Relaxed surfaces of BeCdSn2P4 (I-4)

Miller indices refer to the conventional cell with roughly a = 5.7 Å, c = 11.4 Å. A slab's termination, or an adsorbate's site, needn't be the most stable one. Unless it was free, the lattice is the bulk crystal's, which may come from another functional.

A (121) slab (10 Be, 10 Cd, 40 P and 20 Sn atoms), relaxed in r2SCAN with the first 32 atoms held:
80
Lattice="10.5672 0 0 0.0749 13.8682 0 0 0 26.6876" pbc="T T F"
Be 9.063 2.301 11.042
Be 9.1 9.235 11.042
P 8.395 4.399 11.299
P 8.432 11.333 11.299
Sn 2.275 3.455 11.657
Sn 2.313 10.389 11.657
P 1.686 5.854 12.113
P 1.723 12.788 12.113
Sn 6.054 4.609 12.273
Sn 6.092 11.543 12.273
P 5.069 -0.001 12.684
P 5.106 6.933 12.684
Cd 9.834 5.764 12.888
Cd 9.871 12.698 12.888
P 9.032 1.251 12.995
P 9.069 8.185 12.995
Be 3.046 6.918 13.503
Be 3.083 13.852 13.503
P 2.34 2.082 13.76
P 2.377 9.016 13.76
Sn 6.788 1.138 14.119
Sn 6.825 8.072 14.119
P 6.198 3.537 14.575
P 6.236 10.471 14.575
Sn 10.567 2.292 14.734
Sn 10.605 9.227 14.734
P 9.619 4.616 15.146
P 9.656 11.55 15.146
Cd 3.779 3.447 15.35
Cd 3.817 10.381 15.35
P 3.015 5.868 15.456
P 3.052 12.802 15.456
Sn 6.694 9.225 7.302
Sn 6.647 2.144 7.504
P 6.6 11.799 7.65
P 6.521 4.773 7.673
P 10.514 6.039 7.94
P 0.218 12.777 7.973
Cd 1.431 10.583 8.279
P 4.074 9.094 8.353
P 3.821 0.08 8.487
Cd 0.446 3.747 8.503
P 3.714 7.013 8.746
Be 4.925 12.196 8.882
Be 4.941 5.162 8.978
Sn 8.458 12.623 9.097
Sn 8.246 5.812 9.156
P 7.836 8.279 9.538
P 7.866 1.226 9.59
Sn 1.761 13.758 9.735
Sn 1.425 6.901 9.837
P 0.57 9.226 10.231
Cd 5.334 1.075 10.318
P 0.583 2.15 10.301
P 4.484 10.581 10.357
P 4.526 3.619 10.487
Cd 5.572 8.074 10.536
Be 7.739 11.521 15.989
Be 7.53 4.612 16.054
P 7.056 13.622 16.232
P 6.726 6.736 16.326
Sn 0.823 5.667 16.611
Sn 0.761 12.643 16.691
P 0.15 8.062 17.021
P 0.168 1.289 17.075
Sn 4.28 7.065 17.247
Sn 4.735 13.37 17.282
Cd 8.207 1.582 17.506
Cd 8.222 8.375 17.466
P 3.765 1.89 17.619
Be 1.791 2.513 17.842
P 3.585 9.485 17.801
Be 1.322 9.591 17.94
P 8.196 10.778 18.017
P 7.613 3.91 18.156
Sn 5.214 3.704 18.389
P 10.467 11.167 18.647
P 1.577 4.466 18.708
P 3.542 5.404 19.177
Sn 5.495 11.033 19.184
